Relaxed structures from a DFT study of hexafluoroacetylacetone (enol) adsorbed on amorphous SiO2 with 4.1 Si-CH3 per nm²

They can include metastable forms and reference structures, such as a clean host or a free molecule. Learned potentials proposed many of the starting structures, and made any amorphous part.

A slab (C11F6H26O56Si29), relaxed in r2SCAN+rVV10 with the first 34 atoms held:
128
Lattice="12.0481 0 0 -0.1842 12.0409 0 0 0 32" pbc="T T F"
H 6.495 8.504 5
H 1.397 2.37 5.221
H 5.891 4.253 5.189
H 11.44 11.547 5.236
O 0.269 11.591 5.618
O 0.771 2.226 5.933
O 8.161 3.645 6.092
H 10.633 4.226 6.212
Si 6.606 3.958 6.436
Si 6.571 8.685 6.449
Si 0.771 0.764 6.654
O 7.192 10.182 6.744
H 2.94 4.14 6.884
Si 9.444 3.98 7.027
O 5.941 2.668 7.147
O 7.549 7.546 7.092
O 5.076 8.57 7.086
O 2.237 0.405 7.21
O 6.488 5.182 7.481
O 9.145 0.083 7.704
O 11.695 0.874 7.784
O 9.067 5.368 7.81
O 3.884 10.753 7.875
O 9.703 2.679 7.951
Si 7.654 6.183 7.968
Si 7.948 10.878 8
Si 3.326 0.06 8.346
Si 10.2 1.178 8.301
Si 4.285 9.267 8.312
O 8.806 9.659 8.647
O 2.967 8.441 8.835
O 6.863 11.426 9.101
O 5.329 9.28 9.562
O 2.308 11.819 9.685
Si 3.001 4.312 8.332
O 3.024 5.905 8.488
O 4.473 1.159 8.657
Si 5.357 2.514 8.67
O 4.358 3.733 8.989
O 1.758 3.659 9.147
O 7.327 6.444 9.534
Si 2.849 7.036 9.597
O 6.5 2.619 9.834
O 10.325 1.081 9.899
Si 9.211 9.47 10.205
O 1.406 6.822 10.31
O 10.698 10.011 10.432
O 11.677 3.291 10.547
O 4.122 7.051 10.62
Si 1.246 3.354 10.654
O 9.024 7.961 10.726
Si 7.106 11.455 10.713
O 9.008 3.141 10.817
Si 10.431 2.333 10.922
Si 4.965 8.427 10.928
Si 7.568 2.401 11.04
Si 7.679 7.086 10.975
Si 1.995 0.332 11.112
O 7.93 0.837 11.064
O 8.201 10.351 11.094
O 1.931 1.965 11.166
O 0.305 11.866 11.297
O 6.405 7.971 11.51
O 1.616 4.604 11.661
Si 11.466 10.6 11.719
Si 1.14 6.168 11.774
O 3.949 9.313 11.818
O 5.889 11.237 11.753
O 7.994 6.004 12.118
O 0.387 9.378 12.146
O 2.731 11.689 12.26
O 10.76 1.766 12.386
O 11.695 6.237 12.407
O 7.09 2.705 12.569
O 4.404 4.865 12.784
O 1.937 7.195 12.777
H 4.574 5.85 12.855
Si 3.365 10.343 12.927
O 10.442 11.173 12.855
F 4.058 2.332 13
H 10.445 4.336 13.067
H 8.971 3.46 13.238
Si 1.175 8.564 13.299
Si 5.994 11.187 13.416
Si 10.376 0.638 13.488
Si 8.606 5.835 13.631
C 9.55 4.251 13.682
H 6.993 9.016 13.732
H 8.271 10.232 13.708
O 8.821 0.939 13.851
Si 7.419 1.783 13.916
C 3.896 4.492 13.926
O 4.588 7.186 13.888
O 2.282 9.575 13.866
O 4.534 10.732 13.936
O 6.28 0.652 13.973
F 2.189 2.859 13.976
C 3.526 3.014 14.001
Si 11.32 6.686 13.972
O 9.733 6.994 13.963
C 7.261 10.024 14.053
O 0.054 8.078 14.35
H 0.444 0.683 14.713
H 9.85 3.956 14.685
H 0.065 4.46 14.786
H 6.459 5.363 14.761
C 7.296 6.041 14.91
C 4.098 6.675 14.894
H 6.926 7.066 14.894
C 11.44 0.817 14.975
C 3.7 5.309 15
H 7.243 10.049 15.145
F 3.953 2.486 15.161
C 11.944 5.45 15.208
H 11.328 1.805 15.426
C 7.276 2.71 15.498
H 6.312 3.215 15.571
H 0.842 5.824 15.601
H 11.186 0.068 15.726
H 8.059 3.433 15.694
H 3.298 4.912 15.919
H 7.714 5.852 15.902
H 11.26 5.349 16.054
F 4.514 8.709 16.055
C 3.903 7.54 16.154
H 7.3 1.956 16.29
F 2.588 7.751 16.36
F 4.38 6.899 17.239

A slab (C11F6H26O56Si29), relaxed in r2SCAN+rVV10 with the first 34 atoms held:
128
Lattice="12.0481 0 0 -0.1842 12.0409 0 0 0 32" pbc="T T F"
H 6.495 8.504 5
H 1.397 2.37 5.221
H 5.891 4.253 5.189
H 11.44 11.547 5.236
O 0.269 11.591 5.618
O 0.771 2.226 5.933
O 8.161 3.645 6.092
H 10.633 4.226 6.212
Si 6.606 3.958 6.436
Si 6.571 8.685 6.449
Si 0.771 0.764 6.654
O 7.192 10.182 6.744
H 2.94 4.14 6.884
Si 9.444 3.98 7.027
O 5.941 2.668 7.147
O 7.549 7.546 7.092
O 5.076 8.57 7.086
O 2.237 0.405 7.21
O 6.488 5.182 7.481
O 9.145 0.083 7.704
O 11.695 0.874 7.784
O 9.067 5.368 7.81
O 3.884 10.753 7.875
O 9.703 2.679 7.951
Si 7.654 6.183 7.968
Si 7.948 10.878 8
Si 3.326 0.06 8.346
Si 10.2 1.178 8.301
Si 4.285 9.267 8.312
O 8.806 9.659 8.647
O 2.967 8.441 8.835
O 6.863 11.426 9.101
O 5.329 9.28 9.562
O 2.308 11.819 9.685
Si 2.999 4.309 8.333
O 3.009 5.903 8.483
O 4.472 1.161 8.657
Si 5.357 2.516 8.67
O 4.36 3.737 8.986
O 1.764 3.65 9.155
O 7.327 6.447 9.532
Si 2.849 7.033 9.595
O 6.503 2.619 9.833
O 10.329 1.08 9.899
Si 9.213 9.473 10.204
O 1.414 6.819 10.326
O 10.698 10.021 10.431
O 11.684 3.287 10.558
O 4.131 7.045 10.603
Si 1.255 3.347 10.664
O 9.027 7.964 10.724
Si 7.104 11.453 10.714
O 9.011 3.137 10.82
Si 10.434 2.33 10.926
Si 4.973 8.414 10.919
Si 7.568 2.401 11.04
Si 7.687 7.08 10.975
Si 2.009 0.326 11.119
O 7.927 0.835 11.066
O 8.2 10.35 11.094
O 1.935 1.956 11.177
O 0.326 11.847 11.326
O 6.406 7.957 11.52
O 1.63 4.596 11.669
Si 11.467 10.589 11.729
Si 1.161 6.16 11.791
O 3.968 9.279 11.843
O 5.889 11.228 11.757
O 8.025 5.997 12.107
O 0.364 9.348 12.153
O 2.772 11.685 12.248
O 10.759 1.757 12.388
O 11.719 6.223 12.434
O 7.089 2.703 12.569
O 1.956 7.194 12.79
Si 3.379 10.335 12.928
O 10.439 11.166 12.86
F 4.021 2.369 13.033
O 4.348 4.986 13.008
H 10.456 4.325 13.081
H 8.978 3.452 13.245
Si 1.177 8.558 13.306
H 4.482 6.53 13.45
Si 6.002 11.179 13.42
Si 10.371 0.632 13.491
Si 8.618 5.83 13.627
C 9.556 4.243 13.69
H 7.036 9.02 13.719
H 8.292 10.255 13.717
O 8.815 0.935 13.852
Si 7.412 1.78 13.914
O 2.269 9.594 13.853
O 4.55 10.7 13.948
O 6.273 0.647 13.971
C 3.881 4.507 14.044
Si 11.332 6.675 13.993
O 9.744 6.985 13.974
F 2.172 2.861 14.066
C 3.514 3.008 14.07
C 7.283 10.029 14.053
O 4.437 7.219 14.192
O 0.072 8.065 14.371
H 0.434 0.677 14.723
H 9.85 3.95 14.696
H 6.442 5.359 14.669
H 0.067 4.453 14.825
H 6.898 7.061 14.839
C 7.271 6.036 14.866
C 11.429 0.811 14.982
H 7.257 10.042 15.145
F 3.965 2.431 15.2
C 3.662 5.25 15.242
C 11.935 5.443 15.243
C 3.974 6.579 15.228
H 11.316 1.798 15.433
C 7.269 2.709 15.496
H 6.311 3.224 15.564
H 11.173 0.06 15.732
H 8.06 3.426 15.691
H 0.826 5.817 15.654
H 7.643 5.843 15.874
H 3.291 4.778 16.138
H 11.235 5.341 16.074
H 7.284 1.959 16.29
C 3.781 7.463 16.448
F 2.613 8.116 16.365
F 4.76 8.361 16.55
F 3.758 6.73 17.57

A slab (C11F6H26O56Si29), relaxed in r2SCAN+rVV10 with the first 34 atoms held:
128
Lattice="12.0481 0 0 -0.1842 12.0409 0 0 0 32" pbc="T T F"
H 6.495 8.504 5
H 1.397 2.37 5.221
H 5.891 4.253 5.189
H 11.44 11.547 5.236
O 0.269 11.591 5.618
O 0.771 2.226 5.933
O 8.161 3.645 6.092
H 10.633 4.226 6.212
Si 6.606 3.958 6.436
Si 6.571 8.685 6.449
Si 0.771 0.764 6.654
O 7.192 10.182 6.744
H 2.94 4.14 6.884
Si 9.444 3.98 7.027
O 5.941 2.668 7.147
O 7.549 7.546 7.092
O 5.076 8.57 7.086
O 2.237 0.405 7.21
O 6.488 5.182 7.481
O 9.145 0.083 7.704
O 11.695 0.874 7.784
O 9.067 5.368 7.81
O 3.884 10.753 7.875
O 9.703 2.679 7.951
Si 7.654 6.183 7.968
Si 7.948 10.878 8
Si 3.326 0.06 8.346
Si 10.2 1.178 8.301
Si 4.285 9.267 8.312
O 8.806 9.659 8.647
O 2.967 8.441 8.835
O 6.863 11.426 9.101
O 5.329 9.28 9.562
O 2.308 11.819 9.685
Si 2.991 4.305 8.336
O 2.982 5.899 8.479
O 4.47 1.165 8.659
Si 5.354 2.521 8.664
O 4.362 3.745 8.984
O 1.774 3.629 9.174
O 7.334 6.455 9.527
Si 2.849 7.03 9.594
O 6.517 2.635 9.803
O 10.335 1.087 9.902
Si 9.227 9.49 10.205
O 1.424 6.819 10.345
O 10.706 10.05 10.447
O 11.715 3.264 10.601
O 4.151 7.026 10.578
Si 1.286 3.337 10.695
O 9.047 7.978 10.716
Si 7.106 11.459 10.71
O 9.022 3.14 10.829
Si 10.444 2.326 10.944
Si 4.987 8.392 10.914
Si 7.57 2.414 11.016
Si 7.712 7.088 10.962
Si 2.03 0.319 11.132
O 7.918 0.847 11.053
O 8.206 10.361 11.093
O 1.988 1.953 11.213
O 0.343 11.862 11.363
O 6.43 7.958 11.512
O 1.666 4.596 11.684
O 5.887 11.227 11.747
Si 1.177 6.155 11.811
Si 11.463 10.614 11.758
O 3.983 9.24 11.857
O 8.073 5.991 12.069
O 0.348 9.368 12.198
O 2.812 11.653 12.228
O 10.734 1.76 12.418
O 11.728 6.202 12.449
O 7.029 2.73 12.521
O 1.959 7.201 12.802
Si 3.387 10.303 12.927
O 10.418 11.191 12.874
H 10.4 4.315 13.152
H 8.927 3.438 13.291
Si 1.17 8.549 13.328
Si 5.997 11.196 13.406
Si 10.291 0.646 13.511
Si 8.576 5.838 13.622
F 3.906 2.603 13.736
C 9.486 4.238 13.742
H 7.086 9.077 13.727
H 8.312 10.332 13.7
O 8.715 0.953 13.796
O 6.183 0.679 13.938
Si 7.327 1.814 13.871
O 2.283 9.573 13.872
O 4.566 10.664 13.948
Si 11.329 6.65 14.009
O 9.735 6.952 14.004
C 7.312 10.094 14.051
F 1.813 2.708 14.288
H 6.293 5.438 14.432
O 0.065 8.045 14.39
H 6.755 7.128 14.615
C 7.112 6.101 14.718
C 3.046 2.516 14.757
H 9.76 3.965 14.759
H 11.949 4.391 14.891
H 0.22 0.651 14.952
O 2.387 0.251 15.084
C 11.201 0.816 15.09
H 7.299 10.116 15.143
C 11.96 5.42 15.242
C 3.161 1.14 15.448
C 7.147 2.762 15.439
H 11.055 1.81 15.518
H 6.167 3.243 15.465
H 0.946 5.683 15.476
F 3.33 3.515 15.616
H 7.896 3.524 15.624
H 10.834 0.08 15.809
H 7.344 5.936 15.771
H 2.751 11.007 15.995
H 11.394 5.475 16.175
H 7.19 2.038 16.257
C 4.162 0.964 16.445
H 4.815 1.77 16.736
O 3.376 10.727 16.726
C 4.11 11.77 17.003
F 6.039 10.546 17.533
C 5.185 11.457 18.026
F 6.074 0.508 18.349
F 4.652 10.957 19.145

A slab (C11F6H26O56Si29), relaxed in r2SCAN+rVV10 with the first 34 atoms held:
128
Lattice="12.0481 0 0 -0.1842 12.0409 0 0 0 32" pbc="T T F"
H 6.495 8.504 5
H 1.397 2.37 5.221
H 5.891 4.253 5.189
H 11.44 11.547 5.236
O 0.269 11.591 5.618
O 0.771 2.226 5.933
O 8.161 3.645 6.092
H 10.633 4.226 6.212
Si 6.606 3.958 6.436
Si 6.571 8.685 6.449
Si 0.771 0.764 6.654
O 7.192 10.182 6.744
H 2.94 4.14 6.884
Si 9.444 3.98 7.027
O 5.941 2.668 7.147
O 7.549 7.546 7.092
O 5.076 8.57 7.086
O 2.237 0.405 7.21
O 6.488 5.182 7.481
O 9.145 0.083 7.704
O 11.695 0.874 7.784
O 9.067 5.368 7.81
O 3.884 10.753 7.875
O 9.703 2.679 7.951
Si 7.654 6.183 7.968
Si 7.948 10.878 8
Si 3.326 0.06 8.346
Si 10.2 1.178 8.301
Si 4.285 9.267 8.312
O 8.806 9.659 8.647
O 2.967 8.441 8.835
O 6.863 11.426 9.101
O 5.329 9.28 9.562
O 2.308 11.819 9.685
Si 2.995 4.305 8.335
O 2.992 5.899 8.477
O 4.47 1.164 8.659
Si 5.356 2.519 8.665
O 4.364 3.743 8.985
O 1.776 3.632 9.173
O 7.332 6.453 9.528
Si 2.851 7.029 9.592
O 6.515 2.631 9.811
O 10.334 1.083 9.9
Si 9.223 9.485 10.204
O 1.424 6.813 10.335
O 10.706 10.038 10.439
O 11.711 3.264 10.592
O 4.148 7.029 10.581
Si 1.282 3.337 10.691
O 9.044 7.974 10.717
Si 7.106 11.46 10.71
O 9.022 3.141 10.824
Si 10.443 2.325 10.938
Si 4.987 8.395 10.915
Si 7.573 2.413 11.021
Si 7.709 7.084 10.964
Si 2.023 0.319 11.13
O 7.924 0.846 11.053
O 8.203 10.359 11.092
O 1.98 1.952 11.213
O 0.335 11.858 11.35
O 6.428 7.956 11.512
O 1.659 4.593 11.684
Si 11.464 10.604 11.746
O 5.885 11.239 11.748
Si 1.174 6.154 11.803
O 3.986 9.249 11.857
O 8.069 5.987 12.071
O 0.357 9.365 12.189
O 2.787 11.655 12.245
O 10.736 1.754 12.409
O 11.722 6.211 12.431
O 7.048 2.727 12.532
O 1.959 7.196 12.795
Si 3.382 10.305 12.929
O 10.417 11.177 12.861
H 10.409 4.323 13.121
H 8.95 3.426 13.285
Si 1.171 8.544 13.322
Si 5.99 11.21 13.407
Si 10.304 0.633 13.499
Si 8.58 5.827 13.622
C 9.506 4.233 13.726
H 7.059 9.079 13.71
H 8.297 10.322 13.69
O 8.732 0.935 13.801
O 6.189 0.692 13.944
Si 7.351 1.81 13.883
O 2.282 9.566 13.871
O 4.556 10.685 13.948
Si 11.333 6.643 13.998
O 9.739 6.942 14.006
C 7.297 10.09 14.043
F 2.536 2.109 14.299
O 0.063 8.041 14.381
H 6.311 5.404 14.459
H 6.753 7.101 14.618
H 9.801 3.962 14.737
C 7.124 6.08 14.728
H -0.012 4.385 14.803
H 0.277 0.609 14.869
C 11.267 0.798 15.047
H 7.294 10.1 15.135
C -0.06 5.396 15.203
H 11.163 1.795 15.479
C 7.212 2.743 15.462
H 0.953 5.699 15.478
C 2.856 2.11 15.596
H 6.212 3.168 15.555
H 7.933 3.539 15.61
O 2.241 11.845 15.727
H 10.925 0.07 15.787
F 3.817 3.019 15.792
H 7.368 5.93 15.781
C 3.289 0.729 16.051
H 11.398 5.373 16.122
H 2.624 10.974 16.064
H 7.346 2.014 16.265
F 1.773 2.504 16.287
C 4.444 0.5 16.732
H 5.133 1.303 16.939
O 3.8 10.235 16.903
C 4.545 11.194 17.108
F 6.881 11.631 17.262
F 6.204 9.656 17.845
C 5.877 10.941 17.843
F 5.786 11.363 19.116

A slab (C11F6H26O56Si29), relaxed in r2SCAN+rVV10 with the first 34 atoms held:
128
Lattice="12.0481 0 0 -0.1842 12.0409 0 0 0 32" pbc="T T F"
H 6.495 8.504 5
H 1.397 2.37 5.221
H 5.891 4.253 5.189
H 11.44 11.547 5.236
O 0.269 11.591 5.618
O 0.771 2.226 5.933
O 8.161 3.645 6.092
H 10.633 4.226 6.212
Si 6.606 3.958 6.436
Si 6.571 8.685 6.449
Si 0.771 0.764 6.654
O 7.192 10.182 6.744
H 2.94 4.14 6.884
Si 9.444 3.98 7.027
O 5.941 2.668 7.147
O 7.549 7.546 7.092
O 5.076 8.57 7.086
O 2.237 0.405 7.21
O 6.488 5.182 7.481
O 9.145 0.083 7.704
O 11.695 0.874 7.784
O 9.067 5.368 7.81
O 3.884 10.753 7.875
O 9.703 2.679 7.951
Si 7.654 6.183 7.968
Si 7.948 10.878 8
Si 3.326 0.06 8.346
Si 10.2 1.178 8.301
Si 4.285 9.267 8.312
O 8.806 9.659 8.647
O 2.967 8.441 8.835
O 6.863 11.426 9.101
O 5.329 9.28 9.562
O 2.308 11.819 9.685
Si 2.983 4.302 8.337
O 2.94 5.895 8.495
O 4.467 1.169 8.659
Si 5.353 2.526 8.671
O 4.363 3.756 8.978
O 1.773 3.602 9.163
O 7.326 6.462 9.524
Si 2.831 7.034 9.606
O 6.499 2.635 9.834
O 10.318 1.09 9.905
Si 9.244 9.493 10.196
O 1.415 6.842 10.38
O 10.731 10.033 10.427
O 11.698 3.267 10.575
O 4.149 7.021 10.568
Si 1.271 3.332 10.684
O 9.043 7.984 10.712
Si 7.108 11.445 10.707
Si 10.429 2.336 10.942
O 8.999 3.14 10.857
Si 7.699 7.109 10.948
Si 4.968 8.396 10.907
Si 2.045 0.32 11.138
O 7.896 0.837 11.068
Si 7.55 2.404 11.054
O 8.237 10.375 11.084
O 1.971 1.952 11.219
O 0.362 11.844 11.363
O 6.409 7.956 11.516
O 1.641 4.594 11.664
Si 11.485 10.593 11.742
O 5.893 11.156 11.731
Si 1.168 6.149 11.839
O 3.938 9.232 11.831
O 8.059 6.011 12.063
O 0.354 9.338 12.187
O 2.822 11.666 12.253
O 10.741 1.783 12.416
O 11.72 6.185 12.497
O 7.042 2.685 12.579
O 1.955 7.187 12.838
Si 3.391 10.296 12.93
O 10.445 11.181 12.855
O 4.848 5.309 13.25
H 5.593 5.929 13.189
Si 1.171 8.546 13.339
H 8.648 3.599 13.438
H 10.199 4.341 13.377
Si 6.027 11.118 13.39
Si 10.34 0.637 13.493
H 8.36 10.339 13.547
Si 8.506 5.991 13.629
F 3.998 2.779 13.65
O 8.769 0.903 13.801
H 7.217 9.027 13.779
O 6.218 0.595 13.916
Si 7.357 1.729 13.908
C 9.253 4.344 13.924
O 2.272 9.586 13.872
O 4.604 10.573 13.935
Si 11.289 6.684 14.031
O 9.699 7.054 13.967
C 7.409 10.077 14.001
O 7.112 6.494 14.343
F 2.528 4.177 14.405
O 0.057 8.06 14.402
C 4.786 4.832 14.504
C 3.782 3.709 14.586
H 4.824 7.735 14.684
H 0.364 0.744 14.787
C 11.347 0.823 15.017
H 9.445 4.084 14.959
H 11.826 4.436 14.974
H 7.505 10.19 15.084
C 11.784 5.464 15.329
H 11.175 1.794 15.487
C 6.337 6.474 15.537
C 7.245 2.549 15.552
H 7.369 3.623 15.558
C 5.453 5.257 15.58
C 5.448 7.718 15.578
H 6.034 8.63 15.621
H 11.105 0.045 15.743
H 0.731 5.735 15.682
F 3.803 3.102 15.785
H 6.273 2.315 15.988
H 8.014 2.113 16.195
H 11.105 5.508 16.184
H 4.793 7.669 16.447
H 5.276 4.774 16.529
F 8.181 5.497 16.706
C 7.294 6.516 16.735
F 8.009 7.648 16.753
F 6.625 6.431 17.895

The free adsorbate (C5F6H2O2), relaxed in r2SCAN+rVV10:
15
C5F6H2O2
O 0.477 1.797 -0.918
C 0.225 1.262 0.166
C -0.051 -0.128 0.33
C -0.035 -0.903 -0.792
O 0.216 -0.457 -1.992
C -0.308 -2.396 -0.766
F -0.574 -2.82 0.474
F 0.754 -3.071 -1.221
F -1.354 -2.693 -1.545
C 0.161 2.157 1.419
F 0.653 1.519 2.494
F 0.837 3.285 1.251
F -1.123 2.463 1.679
H -0.259 -0.554 1.297
H 0.382 0.536 -1.877
